Relaxed structures from a DFT study of these cases:
- an O vacancy with added Cl near the interface of amorphous HfO2 on amorphous In2O3
- an O vacancy near the interface of amorphous HfO2 on amorphous In2O3

They can include metastable forms and reference structures, such as a clean host or a free molecule. Learned potentials proposed many of the starting structures, and made any amorphous part.

A periodic cell (ClHf40In52O157, charge +3), relaxed in HSE06:
250
Lattice="11 0 0 0 11 0 0 0 26.2338" pbc="T T T"
O 10.886 9.515 0.036
O 9.539 7.204 0.348
Hf 7.711 8.14 0.283
O 5.802 9.432 0.302
O 0.085 4.528 0.407
Hf 5.687 5.455 0.37
O 3.976 6.409 0.471
O 1.058 0.833 0.601
In 1.873 5.677 0.555
In 9.826 0.258 0.653
O 7.733 0.895 0.735
O 2.771 3.679 0.984
O 2.781 9.699 1.101
In 5.751 0.326 1.428
In 4.223 8.256 1.37
In 0.819 2.897 1.459
O 3.811 1.28 1.608
O 6.604 7.041 1.618
O 8.651 9.367 1.705
O 9.936 1.974 1.929
O 1.573 7.216 2.042
In 10.762 8.308 1.953
In 7.966 2.837 2.091
O 5.626 4.57 2.139
In 2.149 0.147 2.478
O 6.146 1.991 2.667
In 4.24 3.051 2.729
O 1.052 4.731 2.92
O 8.338 4.692 3.022
O 0.268 10.122 3.081
O 1.399 1.939 3.313
O 4.243 7.548 3.342
O 5.679 10.187 3.266
In 7.522 9.209 3.395
In 6.62 5.881 3.46
In 10.208 5.303 3.652
In 2.391 6.426 3.784
O 10.114 7.41 3.774
In 10.328 1.45 3.961
O 8.296 1.997 4.131
O 3.534 4.497 4.18
O 7.248 7.547 4.477
O 2.711 10.542 4.51
In 6.372 0.945 4.591
O 4.381 1.997 4.665
In 1.635 3.591 4.682
O 10.493 3.414 4.817
In 4.25 9.036 4.834
In 0.835 9.556 5.048
O 7.925 10.439 4.981
O 2.27 8.013 5.291
O 6.45 4.987 5.413
In 8.338 3.554 5.554
O 1.328 5.563 5.581
O 10.757 0.432 5.694
O 9.261 5.457 5.694
In 9.004 7.48 5.662
In 4.835 3.702 5.823
In 3.244 0.851 6.129
O 6.717 2.381 6.23
O 5.129 10.678 6.162
O 1.864 2.52 6.456
O 10.398 8.857 6.478
O 4.672 7.897 6.592
In 9.048 10.526 6.669
In 10.814 4.879 6.996
In 2.648 6.692 6.996
In 6.036 6.316 7.114
O 4.21 5.181 7.236
O 7.605 7.819 7.208
O 9.675 3.057 7.431
In 0.383 1.526 7.542
O 4.251 2.312 7.466
O 1.937 10.853 7.593
In 6.038 1.319 7.848
In 5.765 9.304 7.829
O 1.591 4.965 8.149
O 7.456 10.73 8.065
O 10.151 6.407 8.284
O 10.195 0.033 8.396
In 2.975 3.547 8.514
O 7.301 5.131 8.584
O 1.757 7.623 8.627
In 0.411 9.185 8.569
In 8.354 7.085 9.041
O 4.77 10.901 8.986
O 5.842 7.638 9.1
In 8.729 3.441 9.308
O 1.562 2.093 9.393
In 2.721 0.261 9.557
O 6.642 2.343 9.58
In 0.707 5.993 9.726
O 9.598 8.789 9.696
O 10.456 4.303 9.988
In 8.709 10.758 9.963
In 6.044 4.45 10.116
O 4.062 4.131 10.161
O 1.41 9.9 10.392
O 9.348 1.764 10.593
In 5.674 0.76 10.802
O 6.797 9.991 10.826
In 0.41 2.858 11.097
O 7.936 7.196 11.133
In 5.87 7.971 11.105
O 7.814 4.197 11.249
O 3.698 0.915 11.314
O 1.635 4.751 11.506
O 0.41 7.117 11.468
O 5.708 5.856 11.721
In 9.638 8.236 11.812
In 1.853 8.617 11.91
In 3.635 5.193 11.958
O 3.569 7.386 12.025
O 9.092 10.282 12.043
In 8.321 2.533 12.339
O 6.724 1.199 12.523
In 7.673 5.716 12.71
O 1.045 1.625 12.804
O 10.222 3.664 12.828
In 3.162 1.9 13.009
In 0.175 5.512 12.973
O 4.407 3.494 13.141
O 5.788 8.777 13.056
In 7.214 10.301 13.193
O 9.382 6.766 13.422
O 0.114 8.959 13.367
In 10.37 10.887 13.537
O 2.93 9.302 13.553
O 9.268 1.621 14.003
Hf 4.254 7.841 14.019
O 7.203 3.695 14.105
O 3.879 5.804 14.13
O 1.469 4.085 14.218
O 6.539 6.003 14.547
Hf 0.144 2.678 14.57
O 8.756 9.576 14.633
O 3.687 0.962 14.78
Hf 5.25 4.272 14.822
O 0.599 6.455 14.865
In 2.238 10.478 15.038
O 6.078 7.239 15.104
O 0.501 0.582 15.196
Hf 10.327 8.026 15.172
O 6.922 0.511 15.26
Hf 7.992 2.407 15.52
Hf 2.296 5.465 15.523
O 9.704 3.757 15.591
O 1.106 8.946 15.866
O 3.533 3.826 15.969
O 3.109 7.254 16.034
Cl 4.487 9.48 16.09
O 5.934 2.746 16.211
Hf 5.063 0.921 16.382
O 8.896 6.603 16.352
Hf 8.192 10.369 16.505
O 9.267 1.074 16.576
O 0.925 2.542 16.595
O 5.663 5.317 16.802
O 9.785 9.131 16.89
Hf 6.953 6.941 16.983
O 7 8.881 17.094
Hf 9.383 4.825 17.252
O 8.053 3.314 17.403
O 1.734 5.1 17.405
Hf 0.097 0.917 17.474
Hf 2.098 8.251 17.473
O 3.43 1.034 17.567
Hf 2.559 3.179 17.683
O 6.221 0.171 17.852
Hf 6.269 3.985 18.073
O 0.392 7.332 18.061
O 1.008 10.238 18.218
O 7.675 5.557 18.401
O 4.458 3.251 18.545
O 8.571 10.417 18.698
O 10.587 4.487 18.78
O 3.237 9.275 18.789
O 5.799 7.615 18.926
Hf 10.052 8.783 18.92
O 1.473 1.742 18.98
O 10.053 1.636 19.077
Hf 6.66 9.574 19.065
O 2.831 6.87 19.225
Hf 2.773 0.152 19.377
Hf 1.134 5.845 19.389
O 8.297 7.927 19.395
O 2.205 3.988 19.632
O 6.048 4.49 20.134
Hf 0.205 2.988 20.17
Hf 7.093 6.498 20.294
Hf 4.04 8.059 20.329
O 4.971 10.048 20.287
Hf 8.94 0.613 20.461
Hf 4.168 3.506 20.539
O 0.051 7.48 20.536
O 10.401 10.01 20.474
O 3.846 1.498 20.64
O 7.17 1.794 20.632
O 7.336 10.232 21.01
O 8.511 5.173 21.15
O 0.311 4.908 21.196
O 1.895 10.732 21.242
O 9.583 2.498 21.376
O 5.465 7.074 21.37
Hf 5.699 0.604 21.584
Hf 7.446 3.521 21.797
O 2.678 8.107 21.844
Hf 0.784 9.093 21.8
O 1.159 2.466 21.949
O 3.271 4.685 21.895
O 7.908 7.482 22.038
Hf 9.918 6.436 22.065
O 5.371 2.814 22.186
O 9.289 0.184 22.46
O 10.007 8.495 22.772
O 4.24 10.978 22.799
Hf 2.466 1.057 22.867
Hf 8.111 9.577 22.918
Hf 1.415 4.406 22.99
O 6.421 4.945 22.95
O 0.795 6.488 23.052
Hf 10.222 1.814 23.33
Hf 6.366 6.933 23.371
O 6.775 0.359 23.478
O 8.17 2.873 23.528
Hf 4.465 4.415 23.568
O 6.179 8.938 23.562
O 3 2.845 23.79
O 4.489 6.494 23.785
O 1.166 9.072 23.84
O 0.807 0.633 23.855
Hf 2.587 7.335 23.933
O 10.796 3.694 23.951
O 9.409 6.233 24.047
O 2.552 5.238 24.453
Hf 5.018 10.323 24.576
Hf 10.474 7.938 24.814
O 8.554 9.03 24.846
O 3.142 0.486 24.91
O 3.514 8.94 24.877
O 9.361 1.218 25.063
Hf 7.42 1.836 25.127
O 6.85 6.621 25.342
O 5.093 3.892 25.429
In 9.489 4.665 25.398
O 5.51 1.118 25.608
O 1.288 7.306 25.562
Hf 1.787 10.154 25.593
In 3.621 2.284 25.888
O 7.854 3.639 26.23

A periodic cell (ClHf40In52O157, charge +3), relaxed in HSE06:
250
Lattice="11 0 0 0 11 0 0 0 26.2338" pbc="T T T"
O 10.882 9.522 0.039
O 9.535 7.206 0.344
Hf 7.709 8.151 0.281
O 5.805 9.445 0.296
O 0.089 4.537 0.411
Hf 5.679 5.466 0.371
O 3.971 6.424 0.476
In 9.828 0.269 0.649
O 1.06 0.834 0.608
In 1.872 5.691 0.558
O 7.734 0.905 0.737
O 2.773 3.688 0.986
O 2.788 9.697 1.108
In 5.752 0.335 1.428
In 4.246 8.266 1.386
In 0.823 2.904 1.466
O 3.811 1.285 1.609
O 6.589 7.062 1.621
O 8.65 9.368 1.707
O 9.939 1.98 1.929
In 10.754 8.313 1.958
In 7.968 2.841 2.091
O 5.621 4.578 2.138
O 1.56 7.217 2.052
In 2.152 0.147 2.484
O 6.146 1.999 2.668
In 4.239 3.054 2.733
O 1.055 4.729 2.925
O 8.341 4.703 3.001
O 0.267 10.124 3.087
O 1.402 1.938 3.317
O 5.677 10.186 3.257
O 4.239 7.547 3.354
In 7.516 9.202 3.394
In 6.623 5.878 3.459
In 10.208 5.299 3.652
In 2.388 6.424 3.789
O 10.105 7.408 3.774
In 10.329 1.444 3.959
O 8.296 1.999 4.128
O 3.534 4.492 4.187
O 7.24 7.543 4.48
O 2.71 10.536 4.514
In 6.373 0.941 4.588
O 4.383 1.988 4.666
In 1.633 3.588 4.689
O 10.492 3.408 4.812
In 4.247 9.028 4.85
O 7.926 10.438 4.974
In 0.835 9.553 5.053
O 2.271 8.008 5.3
O 6.455 4.974 5.41
In 8.342 3.542 5.564
O 1.325 5.56 5.584
O 10.755 0.428 5.696
O 9.261 5.449 5.692
In 9.002 7.473 5.663
In 4.84 3.691 5.825
In 3.245 0.842 6.132
O 6.721 2.366 6.235
O 5.128 10.661 6.164
O 1.865 2.516 6.464
O 10.399 8.848 6.478
O 4.669 7.883 6.612
In 9.047 10.514 6.665
In 10.811 4.884 7.002
In 2.651 6.683 7.002
In 6.042 6.301 7.113
O 4.213 5.169 7.236
O 7.607 7.809 7.203
O 9.681 3.051 7.425
In 0.383 1.513 7.544
O 4.254 2.297 7.463
O 1.937 10.843 7.596
In 5.769 9.288 7.842
In 6.036 1.3 7.851
O 7.456 10.713 8.059
O 1.591 4.965 8.15
O 10.13 6.396 8.301
O 10.194 0.017 8.394
In 2.966 3.532 8.501
O 7.301 5.106 8.572
O 1.753 7.614 8.631
In 0.409 9.177 8.578
O 4.768 10.886 8.993
In 8.325 7.085 9.059
O 5.891 7.625 9.113
In 8.741 3.443 9.299
O 1.562 2.077 9.392
In 2.723 0.248 9.564
O 6.644 2.313 9.585
In 0.699 5.991 9.729
O 9.6 8.775 9.703
O 10.472 4.29 9.982
In 8.703 10.743 9.957
In 6.044 4.403 10.099
O 4.055 4.087 10.153
O 1.426 9.879 10.406
O 9.365 1.751 10.571
In 5.669 0.75 10.817
O 6.802 9.995 10.829
In 0.421 2.848 11.091
In 5.829 7.935 11.131
O 7.837 4.177 11.229
O 7.929 7.194 11.157
O 3.692 0.901 11.332
O 1.639 4.742 11.508
O 0.434 7.112 11.484
O 5.724 5.778 11.687
In 9.648 8.226 11.817
In 3.641 5.2 11.924
O 3.687 7.406 11.942
In 1.919 8.579 11.899
O 9.106 10.281 12.033
In 8.347 2.515 12.303
O 6.732 1.216 12.535
In 7.676 5.688 12.717
O 1.029 1.603 12.801
O 10.224 3.652 12.82
In 3.15 1.912 13.015
In 0.176 5.498 12.976
O 5.793 8.81 13.061
O 4.404 3.497 13.151
In 7.227 10.301 13.173
O 9.376 6.753 13.429
O 0.123 8.962 13.374
In 10.393 10.902 13.504
O 2.949 9.183 13.593
O 9.246 1.624 13.996
O 7.201 3.83 14.133
O 3.723 5.809 14.079
Hf 4.346 7.794 14.079
O 1.451 4.063 14.228
O 6.188 6.293 14.252
Hf 0.129 2.665 14.579
O 8.761 9.597 14.624
O 3.658 0.95 14.774
Hf 5.213 4.337 14.801
O 0.565 6.447 14.874
In 2.227 10.438 15.002
O 0.501 0.568 15.193
O 6.182 7.366 15.186
Hf 10.327 8.041 15.164
O 6.909 0.54 15.278
Hf 7.967 2.436 15.494
Hf 2.247 5.475 15.53
O 9.695 3.762 15.588
O 1.112 8.917 15.874
O 3.536 3.878 15.982
O 3.152 7.212 16.089
Cl 4.43 9.505 16.133
O 5.908 2.78 16.174
Hf 5.045 0.948 16.377
O 8.893 6.6 16.369
Hf 8.205 10.393 16.483
O 9.265 1.105 16.561
O 0.92 2.547 16.592
O 5.794 5.356 16.698
O 9.779 9.137 16.883
Hf 7.003 7.001 17.086
O 6.966 8.953 17.085
Hf 9.38 4.818 17.255
O 8.038 3.308 17.394
O 1.696 5.101 17.421
Hf 0.089 0.929 17.475
Hf 2.118 8.248 17.482
O 3.42 1.079 17.577
Hf 2.549 3.193 17.692
O 6.168 0.229 17.886
Hf 6.269 4.012 18.041
O 0.4 7.35 18.074
O 0.993 10.254 18.219
O 7.683 5.542 18.433
O 4.452 3.315 18.529
O 8.562 10.44 18.689
O 10.57 4.496 18.796
O 3.219 9.29 18.814
O 5.797 7.636 18.931
Hf 10.055 8.797 18.911
O 1.46 1.758 18.985
O 10.044 1.652 19.077
Hf 6.64 9.625 19.055
O 2.834 6.875 19.236
O 8.283 7.916 19.318
Hf 2.764 0.176 19.38
Hf 1.129 5.856 19.394
O 2.2 3.996 19.639
O 6.05 4.507 20.125
Hf 0.197 3.002 20.176
Hf 7.092 6.508 20.307
Hf 4.035 8.074 20.343
O 4.962 10.06 20.302
Hf 8.934 0.628 20.458
Hf 4.171 3.53 20.534
O 0.04 7.494 20.541
O 10.388 10.018 20.472
O 3.853 1.521 20.621
O 7.166 1.807 20.635
O 7.333 10.246 21.004
O 0.311 4.923 21.204
O 8.511 5.188 21.16
O 1.886 10.755 21.247
O 9.574 2.515 21.377
O 5.459 7.082 21.375
Hf 5.692 0.622 21.584
Hf 7.444 3.533 21.795
Hf 0.776 9.112 21.802
O 3.269 4.698 21.897
O 2.669 8.121 21.85
O 1.148 2.48 21.959
O 7.908 7.505 22.022
Hf 9.919 6.448 22.07
O 5.367 2.832 22.185
O 9.287 0.2 22.459
O 4.233 0.004 22.802
O 10.003 8.511 22.776
Hf 2.453 1.071 22.879
O 6.42 4.96 22.947
Hf 8.107 9.597 22.917
Hf 1.411 4.419 22.997
O 0.788 6.502 23.064
Hf 10.215 1.833 23.332
Hf 6.368 6.946 23.375
O 6.771 0.37 23.476
O 8.163 2.881 23.527
Hf 4.464 4.428 23.567
O 6.175 8.951 23.557
O 2.995 2.859 23.795
O 4.492 6.508 23.79
O 1.164 9.087 23.842
O 0.797 0.649 23.864
Hf 2.587 7.349 23.937
O 10.788 3.714 23.955
O 9.396 6.251 24.047
O 2.553 5.253 24.455
Hf 5.016 10.337 24.574
Hf 10.472 7.952 24.813
O 8.548 9.041 24.846
O 3.135 0.495 24.918
O 3.515 8.953 24.873
O 9.356 1.23 25.063
Hf 7.418 1.852 25.13
O 6.847 6.629 25.346
O 5.092 3.904 25.428
In 9.488 4.692 25.41
O 5.508 1.131 25.608
O 1.289 7.325 25.567
Hf 1.79 10.155 25.604
In 3.621 2.294 25.891
O 7.855 3.65 26.23

A periodic cell (ClHf40In52O157, charge +2, net moment 1 μB), relaxed in HSE06:
250
Lattice="11 0 0 0 11 0 0 0 26.2338" pbc="T T T"
O 10.868 9.504 0.04
O 9.506 7.183 0.322
Hf 7.702 8.139 0.273
O 5.79 9.471 0.29
O 10.983 4.542 0.428
Hf 5.53 5.534 0.361
O 3.832 6.479 0.548
O 1.046 0.855 0.574
In 9.816 0.238 0.652
O 7.731 0.854 0.74
In 1.758 5.693 0.677
O 2.713 3.685 0.998
O 2.751 9.723 1.12
In 5.731 0.36 1.406
In 0.764 2.891 1.412
In 4.241 8.325 1.411
O 3.788 1.299 1.608
O 6.478 7.163 1.65
O 8.641 9.344 1.711
O 9.904 1.968 1.916
In 10.709 8.348 1.942
In 7.951 2.872 2.05
O 5.578 4.631 2.121
O 1.491 7.275 2.113
In 2.119 0.176 2.471
O 6.127 2.037 2.635
In 4.212 3.09 2.701
O 1.024 4.779 2.895
O 8.291 4.73 3.013
O 0.214 10.184 3.08
O 5.635 10.219 3.242
O 1.36 1.972 3.291
In 6.57 5.929 3.447
O 4.195 7.592 3.381
In 7.464 9.22 3.372
In 10.171 5.341 3.619
In 2.361 6.482 3.814
O 10.06 7.443 3.773
In 10.296 1.476 3.945
O 8.27 2.047 4.111
O 3.507 4.531 4.166
O 7.204 7.579 4.491
O 2.668 10.582 4.51
In 6.348 0.983 4.562
O 4.357 2.032 4.641
In 1.611 3.62 4.647
O 10.471 3.456 4.803
In 4.213 9.084 4.853
O 7.906 10.481 4.928
In 0.792 9.594 5.033
O 2.226 8.066 5.323
O 6.416 5.033 5.41
In 8.294 3.604 5.523
O 1.323 5.59 5.575
O 10.727 0.476 5.691
O 9.233 5.486 5.682
In 8.971 7.511 5.654
In 4.804 3.74 5.8
In 3.218 0.889 6.118
O 5.093 10.713 6.143
O 6.687 2.422 6.206
O 1.836 2.551 6.434
O 10.361 8.898 6.466
O 4.645 7.933 6.59
In 9.017 10.568 6.635
In 10.8 4.89 6.959
In 2.635 6.736 7.002
In 6.001 6.349 7.135
O 4.179 5.207 7.229
O 7.589 7.842 7.223
O 4.228 2.348 7.446
O 9.668 3.082 7.443
In 0.355 1.562 7.532
O 1.899 10.888 7.601
In 6.016 1.359 7.83
In 5.751 9.338 7.845
O 7.425 10.775 7.987
O 1.565 4.988 8.141
O 10.163 6.431 8.239
O 10.158 0.069 8.388
In 2.963 3.585 8.502
O 7.301 5.146 8.593
O 1.747 7.667 8.629
In 0.411 9.241 8.553
In 8.383 7.088 9.015
O 4.722 10.945 8.954
O 5.738 7.62 9.051
In 8.715 3.432 9.328
O 1.535 2.137 9.383
In 2.693 0.31 9.562
O 6.656 2.346 9.569
In 0.69 6.027 9.702
O 9.623 8.809 9.688
O 10.404 4.366 10.025
In 8.689 10.764 9.951
In 6.04 4.445 10.115
O 4.056 4.138 10.15
O 1.384 9.953 10.415
O 9.363 1.764 10.642
O 6.805 9.958 10.578
In 5.673 0.695 10.785
In 5.871 7.985 11.038
In 0.382 2.894 11.083
O 7.944 7.218 11.083
O 3.698 0.935 11.311
O 7.792 4.171 11.284
O 0.436 7.135 11.44
O 1.642 4.734 11.496
O 5.71 5.881 11.679
In 9.656 8.249 11.792
In 1.87 8.633 11.898
In 3.644 5.207 11.951
O 3.546 7.379 12.002
O 9.025 10.263 12.083
In 8.277 2.51 12.404
O 6.736 1.1 12.477
In 7.698 5.763 12.646
O 1.037 1.594 12.75
O 10.236 3.66 12.861
In 0.21 5.51 12.946
O 5.721 8.873 12.904
In 3.178 1.936 13.004
O 4.447 3.507 13.108
In 10.53 0.007 13.292
O 0.12 9.028 13.314
In 7.229 10.262 13.327
O 9.441 6.768 13.357
O 2.944 9.335 13.562
O 9.3 1.568 14.017
Hf 4.251 7.863 13.996
O 7.216 3.47 14.145
O 3.94 5.812 14.121
O 1.53 4.029 14.221
O 6.739 5.917 14.49
Hf 0.153 2.681 14.579
O 8.656 9.313 14.743
O 3.705 0.954 14.761
Hf 5.348 4.279 14.786
O 0.708 6.463 14.764
In 2.22 10.501 15.041
O 0.495 0.591 15.14
Hf 10.373 8.022 15.141
O 6.961 0.421 15.208
O 5.909 7.795 15.165
Hf 2.362 5.45 15.524
Hf 8.043 2.292 15.612
O 9.72 3.664 15.672
O 1.112 8.916 15.794
O 3.593 3.804 15.951
O 3.127 7.257 16.041
O 9.136 6.517 16.223
Hf 5.093 0.952 16.317
O 5.985 2.747 16.257
Cl 4.355 9.541 16.342
Hf 7.103 6.829 16.418
O 9.263 0.913 16.632
O 0.968 2.504 16.59
Hf 8.18 10.199 16.573
O 5.69 5.358 16.68
O 9.881 9.081 16.985
Hf 9.402 4.792 17.308
O 7.138 8.593 17.35
O 1.795 5.073 17.414
Hf 2.164 8.384 17.415
Hf 0.167 0.887 17.452
O 8.062 3.303 17.49
O 6.424 0.136 17.632
O 3.652 1.165 17.663
Hf 2.61 3.149 17.696
O 1.462 10.372 17.879
Hf 6.28 4.078 18.049
O 0.621 7.369 18.131
O 7.632 5.702 18.252
O 4.457 3.441 18.576
O 10.63 4.458 18.787
O 8.541 10.201 18.836
O 1.505 1.687 18.965
Hf 10.114 8.639 19.009
O 10.086 1.555 19.071
Hf 6.532 9.731 19.09
O 3.103 9.037 19.175
Hf 2.91 0.125 19.413
Hf 1.228 5.793 19.421
O 5.828 7.896 19.447
O 3.125 6.368 19.544
O 2.164 3.896 19.665
O 8.911 7.376 19.845
O 4.926 10.664 19.956
O 6.143 4.511 20.117
Hf 0.233 2.934 20.168
Hf 7.104 6.46 20.299
O 10.566 10.009 20.374
Hf 8.94 0.573 20.453
Hf 4.011 7.735 20.539
O 7.216 1.799 20.62
Hf 4.135 3.635 20.559
O 0.391 7.503 20.599
O 3.687 1.681 20.796
O 7.202 10.236 21.036
O 0.298 4.923 21.179
O 1.972 10.731 21.246
O 8.468 5.155 21.26
O 9.597 2.465 21.358
Hf 5.65 0.759 21.572
O 5.44 6.707 21.553
Hf 7.467 3.507 21.843
Hf 0.868 9.113 21.834
Hf 9.887 6.547 21.909
O 1.112 2.473 21.992
O 3.227 4.712 21.969
O 7.809 7.55 22.066
O 2.742 8.068 22.069
O 5.398 2.842 22.157
O 9.283 0.132 22.402
O 10 8.528 22.688
Hf 2.502 1.081 22.834
O 4.263 10.938 22.757
Hf 8.028 9.562 22.92
Hf 1.341 4.444 23.016
O 0.687 6.475 23.143
O 6.455 4.818 23.161
Hf 10.237 1.772 23.303
Hf 6.436 6.83 23.438
O 6.776 0.319 23.51
O 8.217 2.782 23.523
Hf 4.438 4.411 23.638
O 6.132 8.859 23.628
O 0.827 0.568 23.793
O 3.018 2.83 23.82
O 9.288 6.247 23.947
O 1.134 9.016 23.898
O 10.78 3.64 23.996
O 4.543 6.444 24.024
Hf 2.588 7.298 24.065
O 2.509 5.216 24.478
Hf 5.009 10.307 24.571
Hf 10.449 7.878 24.756
O 8.54 8.992 24.825
O 3.143 0.469 24.884
O 3.488 8.937 24.941
O 9.375 1.109 25.029
Hf 7.448 1.764 25.12
In 9.433 4.687 25.331
O 6.879 6.561 25.44
O 5.003 3.906 25.522
O 5.498 1.129 25.595
O 1.222 7.268 25.623
Hf 1.764 10.157 25.579
In 3.579 2.27 25.895
O 7.891 3.554 26.194

A periodic cell (ClHf40In52O157, charge +2, net moment 1 μB), relaxed in HSE06:
250
Lattice="11 0 0 0 11 0 0 0 26.2338" pbc="T T T"
O 10.864 9.514 0.035
Hf 5.503 5.561 0.335
O 9.493 7.184 0.307
Hf 7.69 8.154 0.264
O 5.785 9.491 0.282
O 10.958 4.556 0.45
O 3.802 6.508 0.517
In 9.801 0.242 0.646
O 1.039 0.867 0.573
O 7.723 0.868 0.738
In 1.732 5.707 0.714
O 2.697 3.702 0.974
O 2.745 9.753 1.111
In 5.725 0.377 1.398
In 0.76 2.889 1.394
In 4.225 8.345 1.396
O 3.787 1.325 1.596
O 6.456 7.184 1.637
O 8.643 9.35 1.703
O 9.905 1.968 1.913
In 10.709 8.365 1.935
In 7.958 2.879 2.042
O 5.561 4.651 2.091
O 1.497 7.309 2.121
In 2.124 0.191 2.472
O 6.132 2.053 2.631
In 4.218 3.101 2.696
O 1.048 4.806 2.893
O 8.298 4.745 2.979
O 0.214 10.2 3.084
O 5.636 10.232 3.235
O 1.365 1.986 3.28
In 6.574 5.932 3.421
O 4.19 7.603 3.362
In 7.46 9.226 3.362
In 10.176 5.331 3.601
In 2.364 6.492 3.817
O 10.072 7.434 3.754
In 10.303 1.469 3.941
O 8.281 2.061 4.107
O 3.519 4.532 4.162
O 7.216 7.576 4.47
O 2.676 10.589 4.508
In 6.364 0.991 4.552
O 4.365 2.03 4.635
In 1.626 3.619 4.646
O 10.488 3.457 4.785
In 4.222 9.087 4.838
O 7.931 10.49 4.906
In 0.807 9.595 5.031
O 2.239 8.068 5.326
O 6.434 5.027 5.383
In 8.312 3.605 5.531
O 1.353 5.584 5.584
In 8.992 7.507 5.623
O 10.746 0.479 5.693
O 9.258 5.48 5.678
In 4.823 3.736 5.793
In 3.236 0.884 6.121
O 5.112 10.713 6.129
O 6.701 2.426 6.199
O 1.85 2.546 6.441
O 10.382 8.887 6.452
O 4.672 7.928 6.555
In 9.043 10.552 6.622
In 10.83 4.885 6.958
In 2.667 6.73 7.003
In 6.032 6.341 7.104
O 4.207 5.199 7.223
O 7.632 7.827 7.198
O 4.251 2.336 7.435
O 9.706 3.074 7.447
In 0.377 1.546 7.544
O 1.921 10.872 7.62
In 6.039 1.343 7.813
In 5.786 9.332 7.811
O 7.449 10.765 7.951
O 1.594 4.978 8.152
O 10.204 6.412 8.247
O 10.187 0.043 8.388
In 2.975 3.557 8.491
O 7.334 5.106 8.567
O 1.778 7.657 8.63
In 0.45 9.231 8.572
O 4.743 10.927 8.94
In 8.415 7.061 8.99
O 5.77 7.588 8.972
In 8.759 3.422 9.338
O 1.567 2.102 9.405
In 2.724 0.271 9.587
O 6.69 2.305 9.557
In 0.724 6.02 9.715
O 9.667 8.784 9.688
O 10.443 4.355 10.048
In 8.733 10.74 9.953
O 4.077 4.058 10.145
In 6.063 4.383 10.075
O 1.431 9.916 10.48
O 6.852 9.929 10.514
O 9.408 1.738 10.639
In 5.725 0.656 10.763
In 5.873 7.922 10.948
O 7.976 7.168 11.041
In 0.42 2.871 11.097
O 7.814 4.131 11.274
O 3.755 0.831 11.352
O 1.662 4.723 11.51
O 0.489 7.126 11.473
O 5.723 5.811 11.616
O 3.701 7.398 11.795
In 9.688 8.209 11.78
In 3.662 5.203 11.903
In 1.987 8.569 11.939
O 9.108 10.222 12.097
In 8.329 2.489 12.412
O 6.797 1.062 12.455
In 7.671 5.739 12.633
O 1.091 1.573 12.789
O 5.978 8.734 12.836
O 10.252 3.605 12.858
In 0.193 5.468 12.944
In 3.234 1.844 13.033
O 4.407 3.489 13.121
O 9.427 6.748 13.339
In 7.305 10.252 13.337
In 10.632 10.972 13.29
O 0.202 8.992 13.413
O 3.111 9.108 13.678
Hf 4.593 7.762 13.94
O 9.352 1.516 14.032
O 7.23 3.476 14.144
O 3.86 5.833 14.125
O 1.46 4.035 14.26
O 6.516 6.029 14.334
Hf 0.161 2.623 14.624
O 3.772 0.803 14.765
Hf 5.333 4.3 14.75
O 0.652 6.453 14.752
O 8.606 9.229 14.765
In 2.326 10.3 15.107
O 0.602 0.433 15.177
O 6.981 0.437 15.198
Hf 10.325 7.968 15.15
O 5.761 8.257 15.392
Hf 2.3 5.457 15.519
Hf 8.035 2.3 15.607
O 9.719 3.669 15.669
O 3.548 3.836 15.943
O 1.254 8.692 15.975
O 9.039 6.564 16.138
O 5.939 2.761 16.246
Hf 6.96 6.966 16.242
O 2.969 7.293 16.208
Hf 5.089 0.946 16.351
O 9.273 0.924 16.623
O 0.943 2.419 16.59
O 5.647 5.433 16.602
Hf 8.17 10.206 16.564
O 9.989 9.212 16.927
Cl 4.152 9.64 16.91
Hf 9.339 4.852 17.262
O 1.64 5.027 17.366
Hf 0.151 0.799 17.476
O 8.016 3.353 17.451
O 7.288 8.565 17.465
O 6.468 0.14 17.603
O 3.639 1.292 17.677
Hf 2.564 3.164 17.679
Hf 2.191 8.266 17.809
Hf 6.236 4.153 17.997
O 0.443 7.318 18.136
O 1.373 10.255 18.067
O 7.569 5.76 18.204
O 4.397 3.585 18.562
O 10.514 4.45 18.79
O 8.546 10.243 18.836
O 1.483 1.691 18.97
Hf 10.062 8.684 18.996
O 10.076 1.534 19.076
Hf 6.524 9.745 19.09
O 2.913 6.625 19.231
Hf 1.075 5.762 19.396
Hf 2.907 0.176 19.46
O 5.738 7.942 19.496
O 3.046 9.106 19.528
O 2.122 3.946 19.651
O 8.91 7.379 19.851
O 4.96 10.808 19.884
O 6.144 4.515 20.079
Hf 0.198 2.926 20.159
Hf 7.096 6.474 20.242
O 10.516 9.999 20.412
Hf 8.923 0.586 20.468
Hf 4.121 3.636 20.548
O 7.21 1.816 20.627
O 0.383 7.511 20.612
Hf 3.951 7.617 20.591
O 3.631 1.71 20.82
O 7.186 10.251 21.031
O 0.243 4.935 21.176
O 8.425 5.193 21.26
O 1.91 10.793 21.289
O 9.575 2.487 21.353
O 5.446 6.64 21.545
Hf 5.646 0.779 21.566
Hf 7.455 3.527 21.834
Hf 0.86 9.123 21.828
O 3.233 4.811 21.891
Hf 9.85 6.585 21.905
O 1.079 2.501 21.995
O 7.79 7.599 22.041
O 5.385 2.869 22.128
O 2.728 8.016 22.114
O 9.268 0.16 22.42
O 9.993 8.555 22.696
O 4.249 10.948 22.741
Hf 2.482 1.106 22.842
Hf 8.015 9.581 22.923
Hf 1.312 4.473 23
O 6.455 4.811 23.186
O 0.627 6.482 23.17
Hf 10.222 1.803 23.309
Hf 6.474 6.824 23.428
O 6.76 0.329 23.504
O 8.207 2.787 23.51
Hf 4.425 4.453 23.609
O 6.126 8.858 23.632
O 0.816 0.613 23.837
O 3.011 2.879 23.77
O 9.212 6.281 23.934
O 1.131 9.034 23.901
O 10.762 3.683 23.999
O 4.564 6.471 24.033
Hf 2.592 7.316 24.107
O 2.515 5.239 24.432
Hf 5.009 10.324 24.557
Hf 10.441 7.891 24.748
O 8.534 9.016 24.827
O 3.144 0.507 24.873
O 9.367 1.14 25.038
O 3.481 8.968 24.952
Hf 7.442 1.793 25.119
In 9.416 4.74 25.344
O 6.879 6.571 25.44
O 4.986 3.931 25.493
O 5.496 1.151 25.587
O 1.199 7.258 25.631
Hf 1.75 10.202 25.569
In 3.586 2.303 25.878
O 7.885 3.571 26.187
